Relaxed structures: HfNCl on MgAl2S4

In the stack, the two sheets are strained by up to about 3% to share a cell.

The stack (Al14Cl14Hf14Mg7N14S28), relaxed in r2SCAN+rVV10:
91
Lattice="9.5811 0 0 4.7906 8.2975 0 0 0 32.6784" pbc="T T F"
S 0 0 6.964
S 6.16 1.185 6.964
S 2.736 2.37 6.964
S 8.899 3.556 6.962
S 5.475 4.742 6.964
S 11.633 5.928 6.963
S 8.212 7.11 6.963
Al 4.106 0.789 7.941
Al 6.845 3.162 7.941
Al 3.421 4.347 7.942
Al 9.581 5.532 7.947
Al 10.264 1.974 7.95
Al 6.159 6.718 7.95
Al 12.32 7.902 7.95
S 4.101 0.788 10.091
S 10.257 1.973 10.101
S 6.849 3.159 10.091
S 3.422 4.353 10.092
S 9.581 5.531 10.097
S 6.162 6.725 10.101
S 12.324 7.896 10.101
Mg 0 0 11.526
Mg 6.152 1.178 11.476
Mg 2.735 2.38 11.476
Mg 8.887 3.563 11.509
Mg 5.485 4.739 11.478
Mg 11.632 5.915 11.509
Mg 8.225 7.117 11.509
S 2.06 0.401 12.901
S 8.204 1.581 12.899
S 4.793 2.767 12.89
S 10.948 3.947 12.894
S 7.526 5.14 12.896
S 4.109 6.314 12.901
S 10.269 7.508 12.896
Al 8.21 1.576 15.049
Al 4.793 2.766 15.041
Al 10.953 3.95 15.043
Al 7.526 5.134 15.046
Al 10.262 7.511 15.046
Al 2.054 0.397 15.051
Al 4.109 6.321 15.051
S 0.001 0 16.034
S 6.156 1.185 16.035
S 2.743 2.374 16.03
S 8.9 3.553 16.018
S 5.476 4.739 16.035
S 11.631 5.93 16.019
S 8.209 7.109 16.029
Cl 7.838 0.564 19.506
Cl 1.67 1.747 19.508
Cl 5.099 2.934 19.503
Cl 8.516 4.127 19.518
Cl 11.947 5.296 19.517
Cl 5.786 6.495 19.503
Cl 9.216 7.684 19.51
Hf 5.785 0.96 21.289
Hf 9.206 2.145 21.292
Hf 3.047 3.332 21.291
Hf 6.47 4.517 21.29
Hf 9.891 5.702 21.293
Hf 13.314 6.886 21.291
Hf 7.153 8.074 21.29
N 0.309 0.169 21.722
N 3.731 1.356 21.719
N 7.152 2.541 21.72
N 10.574 3.725 21.722
N 4.418 4.911 21.72
N 7.838 6.1 21.721
N 11.261 7.282 21.721
N 5.785 0.96 23.423
N 9.206 2.145 23.424
N 3.047 3.332 23.424
N 6.471 4.517 23.424
N 9.891 5.702 23.425
N 13.313 6.886 23.424
N 7.153 8.073 23.424
Hf 0.31 0.17 23.854
Hf 3.732 1.356 23.853
Hf 7.153 2.541 23.853
Hf 10.575 3.726 23.854
Hf 4.417 4.911 23.854
Hf 7.838 6.098 23.854
Hf 11.26 7.283 23.854
Cl 7.837 0.565 25.634
Cl 1.679 1.75 25.635
Cl 5.102 2.936 25.634
Cl 8.522 4.12 25.633
Cl 11.945 5.306 25.635
Cl 5.783 6.492 25.635
Cl 9.207 7.68 25.634
